Relaxed structures from a DFT study of Cl2 adsorbed on fluorinated monoclinic HfO2(001), with 7.6 bridging F per nm²

They can include metastable forms and reference structures, such as a clean host or a free molecule. Learned potentials proposed many of the starting structures, and made any amorphous part.

A slab (Cl2F16Hf32O56), relaxed in r2SCAN+rVV10 with the first 28 atoms held:
106
Lattice="10.179 0 0 0 10.3684 0 0 0 27" pbc="T T F"
F 4.031 1.17 5
F 9.121 1.17 5
F 4.032 6.354 5
F 9.121 6.354 5
O 4.256 3.743 5.235
O 9.346 3.743 5.235
O 4.256 8.927 5.235
O 9.346 8.927 5.235
F 1.398 0.967 5.609
F 6.487 0.967 5.609
F 1.398 6.151 5.609
F 6.488 6.151 5.609
Hf 3.034 4.912 6.149
Hf 8.123 4.912 6.149
Hf 3.034 10.096 6.149
Hf 8.123 10.096 6.149
Hf 0.001 2.387 6.374
Hf 5.09 2.387 6.374
Hf 0.001 7.572 6.374
Hf 5.09 7.572 6.374
O 1.676 3.53 6.748
O 6.765 3.53 6.748
O 1.676 8.714 6.748
O 6.765 8.714 6.748
O 3.606 1.24 7.465
O 8.695 1.24 7.466
O 3.606 6.424 7.466
O 8.695 6.424 7.465
O 4.037 3.888 7.77
O 9.126 3.889 7.77
O 4.036 9.073 7.772
O 9.127 9.073 7.77
O 0.854 1.597 8.264
O 5.942 1.596 8.262
O 0.852 6.782 8.263
O 5.943 6.78 8.262
Hf 2.461 2.775 8.666
Hf 7.549 2.773 8.664
Hf 2.458 7.96 8.668
Hf 7.55 7.957 8.665
Hf 4.707 0.226 9.114
Hf 9.801 0.225 9.115
Hf 4.707 5.411 9.112
Hf 9.795 5.411 9.113
O 6.359 9.4 9.449
O 1.268 4.216 9.45
O 6.356 4.214 9.452
O 1.273 9.402 9.458
O 3.139 1.324 10.06
O 8.232 1.325 10.054
O 3.139 6.51 10.055
O 8.229 6.509 10.055
O 3.615 3.845 10.344
O 8.703 3.847 10.344
O 8.709 9.03 10.345
O 3.618 9.032 10.354
O 0.397 0.951 10.958
O 5.487 0.952 10.951
O 0.398 6.139 10.95
O 5.484 6.137 10.951
Hf 2.054 4.948 11.283
Hf 7.136 4.942 11.288
Hf 2.059 10.134 11.303
Hf 7.141 10.126 11.286
Hf 4.291 2.394 11.74
Hf 9.377 2.399 11.731
Hf 4.296 7.588 11.739
Hf 9.388 7.586 11.736
O 0.815 3.571 12.123
O 5.905 3.566 12.131
O 0.833 8.744 12.13
O 5.921 8.739 12.122
O 7.795 1.282 12.636
O 2.713 6.473 12.639
O 7.805 6.465 12.638
O 2.707 1.291 12.657
O 3.154 3.941 12.922
O 8.244 3.93 12.928
O 3.175 9.128 12.948
O 8.254 9.117 12.925
O 5.058 1.655 13.653
O 10.144 1.668 13.655
O 5.074 6.831 13.658
O 10.155 6.844 13.663
Hf 1.65 2.791 14.001
Hf 6.748 2.775 14.021
Hf 1.669 7.96 14.02
Hf 6.762 7.953 14.014
Hf 3.723 0.27 14.314
Hf 8.802 0.268 14.257
Hf 3.717 5.45 14.26
Hf 8.802 5.45 14.259
F 5.375 9.372 14.748
F 0.282 4.229 14.769
F 5.365 4.213 14.775
F 0.278 9.411 14.758
O 2.416 1.426 15.19
O 7.579 1.432 15.18
O 2.489 6.606 15.182
O 7.582 6.613 15.186
F 2.739 3.978 15.389
F 7.819 3.994 15.394
F 2.707 9.166 15.408
F 7.825 9.178 15.392
Cl 4.29 1.1 16.867
Cl 5.892 0.357 17.847

A slab (Cl2F16Hf32O56), relaxed in r2SCAN+rVV10 with the first 28 atoms held:
106
Lattice="10.179 0 0 0 10.3684 0 0 0 27" pbc="T T F"
F 4.031 1.17 5
F 9.121 1.17 5
F 4.032 6.354 5
F 9.121 6.354 5
O 4.256 3.743 5.235
O 9.346 3.743 5.235
O 4.256 8.927 5.235
O 9.346 8.927 5.235
F 1.398 0.967 5.609
F 6.487 0.967 5.609
F 1.398 6.151 5.609
F 6.488 6.151 5.609
Hf 3.034 4.912 6.149
Hf 8.123 4.912 6.149
Hf 3.034 10.096 6.149
Hf 8.123 10.096 6.149
Hf 0.001 2.387 6.374
Hf 5.09 2.387 6.374
Hf 0.001 7.572 6.374
Hf 5.09 7.572 6.374
O 1.676 3.53 6.748
O 6.765 3.53 6.748
O 1.676 8.714 6.748
O 6.765 8.714 6.748
O 3.606 1.24 7.465
O 8.695 1.24 7.466
O 3.606 6.424 7.466
O 8.695 6.424 7.465
O 4.037 3.889 7.769
O 9.127 3.889 7.769
O 4.036 9.073 7.772
O 9.128 9.074 7.771
O 0.854 1.597 8.265
O 5.942 1.596 8.262
O 0.852 6.782 8.263
O 5.943 6.781 8.261
Hf 2.46 2.776 8.665
Hf 7.549 2.773 8.664
Hf 2.458 7.96 8.669
Hf 7.55 7.957 8.665
Hf 4.708 0.226 9.113
Hf 9.801 0.225 9.117
Hf 4.706 5.412 9.112
Hf 9.796 5.411 9.112
O 6.357 4.216 9.449
O 6.361 9.402 9.447
O 1.267 4.216 9.452
O 1.272 9.401 9.46
O 3.139 1.326 10.057
O 8.231 1.324 10.055
O 3.138 6.511 10.056
O 8.229 6.509 10.053
O 3.614 3.849 10.342
O 8.704 3.846 10.343
O 8.709 9.03 10.347
O 3.619 9.034 10.355
O 5.487 0.952 10.948
O 5.484 6.139 10.948
O 0.395 0.95 10.962
O 0.397 6.139 10.952
Hf 2.052 4.947 11.287
Hf 7.139 4.947 11.282
Hf 2.06 10.133 11.304
Hf 7.14 10.127 11.285
Hf 4.287 2.396 11.731
Hf 9.378 2.4 11.733
Hf 4.295 7.587 11.74
Hf 9.394 7.588 11.737
O 0.814 3.567 12.124
O 5.907 3.568 12.123
O 0.834 8.748 12.135
O 5.927 8.73 12.113
O 2.709 1.293 12.648
O 7.792 1.285 12.64
O 2.709 6.476 12.642
O 7.813 6.469 12.635
O 3.154 3.941 12.921
O 8.243 3.936 12.921
O 8.256 9.123 12.929
O 3.173 9.134 12.953
O 5.058 1.665 13.634
O 10.124 1.675 13.672
O 5.075 6.823 13.65
O 10.159 6.85 13.669
Hf 1.654 2.777 14.012
Hf 6.741 2.784 14.003
Hf 6.765 7.939 14.008
Hf 1.673 7.972 14.03
Hf 3.725 0.286 14.315
Hf 8.788 0.263 14.263
Hf 3.711 5.45 14.259
Hf 8.812 5.446 14.257
F 5.381 9.357 14.72
F 0.288 4.231 14.774
F 5.373 4.223 14.763
F 0.279 9.42 14.765
O 2.422 1.415 15.177
O 7.51 1.395 15.181
O 2.493 6.616 15.186
O 7.579 6.593 15.182
F 2.744 3.979 15.39
F 7.835 3.966 15.385
F 2.736 9.178 15.424
F 7.828 9.161 15.397
Cl 5.249 1.159 16.776
Cl 3.759 1.347 18.105

A slab (Cl2F16Hf32O56), relaxed in r2SCAN+rVV10 with the first 28 atoms held:
106
Lattice="10.179 0 0 0 10.3684 0 0 0 27" pbc="T T F"
F 4.031 1.17 5
F 9.121 1.17 5
F 4.032 6.354 5
F 9.121 6.354 5
O 4.256 3.743 5.235
O 9.346 3.743 5.235
O 4.256 8.927 5.235
O 9.346 8.927 5.235
F 1.398 0.967 5.609
F 6.487 0.967 5.609
F 1.398 6.151 5.609
F 6.488 6.151 5.609
Hf 3.034 4.912 6.149
Hf 8.123 4.912 6.149
Hf 3.034 10.096 6.149
Hf 8.123 10.096 6.149
Hf 0.001 2.387 6.374
Hf 5.09 2.387 6.374
Hf 0.001 7.572 6.374
Hf 5.09 7.572 6.374
O 1.676 3.53 6.748
O 6.765 3.53 6.748
O 1.676 8.714 6.748
O 6.765 8.714 6.748
O 3.606 1.24 7.465
O 8.695 1.24 7.466
O 3.606 6.424 7.466
O 8.695 6.424 7.465
O 4.036 3.888 7.773
O 9.128 3.889 7.771
O 4.037 9.073 7.769
O 9.127 9.074 7.769
O 0.853 1.598 8.263
O 5.943 1.597 8.262
O 0.853 6.781 8.265
O 5.942 6.782 8.262
Hf 2.458 2.776 8.668
Hf 7.55 2.773 8.665
Hf 2.46 7.96 8.665
Hf 7.55 7.957 8.664
Hf 4.706 0.227 9.112
Hf 9.796 0.227 9.113
Hf 4.708 5.411 9.113
Hf 9.801 5.409 9.117
O 6.362 4.22 9.447
O 6.357 9.4 9.449
O 1.272 4.217 9.46
O 1.267 9.401 9.452
O 3.138 1.327 10.056
O 8.229 1.325 10.054
O 3.139 6.51 10.058
O 8.232 6.509 10.056
O 8.71 3.845 10.348
O 3.614 9.032 10.342
O 8.704 9.03 10.343
O 3.619 3.849 10.355
O 5.483 0.953 10.95
O 5.487 6.135 10.949
O 0.397 0.954 10.953
O 0.395 6.133 10.963
Hf 2.06 4.95 11.304
Hf 7.14 4.942 11.285
Hf 2.052 10.13 11.288
Hf 7.139 10.131 11.283
Hf 4.295 2.402 11.739
Hf 9.395 2.404 11.737
Hf 4.288 7.58 11.733
Hf 9.378 7.584 11.734
O 5.929 3.543 12.112
O 0.835 3.562 12.135
O 0.815 8.75 12.124
O 5.908 8.752 12.124
O 2.71 1.291 12.643
O 7.812 1.284 12.636
O 2.709 6.477 12.649
O 7.792 6.469 12.641
O 8.257 3.938 12.929
O 3.155 9.124 12.922
O 8.243 9.12 12.922
O 3.174 3.95 12.953
O 5.056 6.85 13.636
O 5.074 1.641 13.653
O 10.158 1.666 13.67
O 10.124 6.859 13.673
Hf 1.674 2.786 14.03
Hf 6.765 2.755 14.008
Hf 1.654 7.961 14.012
Hf 6.742 7.967 14.005
Hf 3.712 0.265 14.259
Hf 8.812 0.262 14.258
Hf 8.789 5.447 14.264
Hf 3.724 5.471 14.316
F 5.384 4.178 14.716
F 0.281 4.236 14.765
F 0.289 9.416 14.774
F 5.375 9.408 14.764
O 2.492 1.429 15.186
O 7.578 1.408 15.183
O 2.42 6.598 15.177
O 7.511 6.577 15.181
F 2.74 3.991 15.424
F 7.83 3.975 15.397
F 7.836 9.149 15.386
F 2.745 9.162 15.391
Cl 5.242 6.342 16.777
Cl 3.76 6.582 18.106

A slab (Cl2F16Hf32O56), relaxed in r2SCAN+rVV10 with the first 28 atoms held:
106
Lattice="10.179 0 0 0 10.3684 0 0 0 27" pbc="T T F"
F 4.031 1.17 5
F 9.121 1.17 5
F 4.032 6.354 5
F 9.121 6.354 5
O 4.256 3.743 5.235
O 9.346 3.743 5.235
O 4.256 8.927 5.235
O 9.346 8.927 5.235
F 1.398 0.967 5.609
F 6.487 0.967 5.609
F 1.398 6.151 5.609
F 6.488 6.151 5.609
Hf 3.034 4.912 6.149
Hf 8.123 4.912 6.149
Hf 3.034 10.096 6.149
Hf 8.123 10.096 6.149
Hf 0.001 2.387 6.374
Hf 5.09 2.387 6.374
Hf 0.001 7.572 6.374
Hf 5.09 7.572 6.374
O 1.676 3.53 6.748
O 6.765 3.53 6.748
O 1.676 8.714 6.748
O 6.765 8.714 6.748
O 3.606 1.24 7.465
O 8.695 1.24 7.466
O 3.606 6.424 7.466
O 8.695 6.424 7.465
O 4.038 3.889 7.771
O 9.125 3.889 7.773
O 4.037 9.073 7.77
O 9.127 9.073 7.77
O 0.854 1.596 8.262
O 5.942 1.598 8.263
O 0.853 6.78 8.263
O 5.943 6.781 8.264
Hf 2.46 2.773 8.665
Hf 7.547 2.776 8.668
Hf 2.46 7.957 8.664
Hf 7.55 7.958 8.666
Hf 4.706 0.227 9.113
Hf 9.796 0.227 9.112
Hf 4.712 5.409 9.115
Hf 9.797 5.411 9.114
O 1.27 4.216 9.45
O 6.362 4.218 9.458
O 1.267 9.399 9.452
O 6.358 9.401 9.45
O 3.139 1.325 10.055
O 8.228 1.326 10.055
O 3.142 6.51 10.054
O 8.228 6.509 10.06
O 3.619 3.846 10.345
O 3.614 9.032 10.344
O 8.705 9.029 10.344
O 8.707 3.849 10.354
O 0.395 0.953 10.951
O 5.487 0.955 10.95
O 0.397 6.136 10.951
O 5.486 6.136 10.958
Hf 2.051 4.942 11.286
Hf 7.148 4.95 11.303
Hf 2.047 10.127 11.288
Hf 7.144 10.133 11.283
Hf 4.299 2.402 11.736
Hf 9.386 2.404 11.739
Hf 4.288 7.583 11.731
Hf 9.38 7.578 11.74
O 0.832 3.555 12.122
O 5.923 3.56 12.13
O 0.816 8.751 12.131
O 5.905 8.755 12.123
O 2.716 1.282 12.638
O 7.803 1.29 12.639
O 2.706 6.466 12.636
O 7.796 6.476 12.657
O 3.165 3.933 12.925
O 8.265 3.945 12.948
O 3.155 9.115 12.927
O 8.244 9.126 12.922
O 10.163 1.647 13.658
O 5.066 1.66 13.663
O 10.148 6.839 13.652
O 5.055 6.853 13.655
Hf 1.672 2.77 14.015
Hf 6.759 2.776 14.02
Hf 1.659 7.959 14.02
Hf 6.739 7.976 14.001
Hf 3.713 0.267 14.259
Hf 8.806 0.266 14.26
Hf 3.713 5.453 14.257
Hf 8.813 5.455 14.314
F 0.286 4.188 14.749
F 5.367 4.227 14.758
F 0.275 9.398 14.775
F 5.371 9.414 14.768
O 2.493 1.429 15.186
O 7.579 1.422 15.182
O 2.49 6.617 15.179
O 7.505 6.61 15.19
F 2.735 3.995 15.392
F 7.797 3.983 15.409
F 2.729 9.18 15.394
F 7.828 9.163 15.389
Cl 9.376 6.297 16.863
Cl 0.806 5.575 17.851
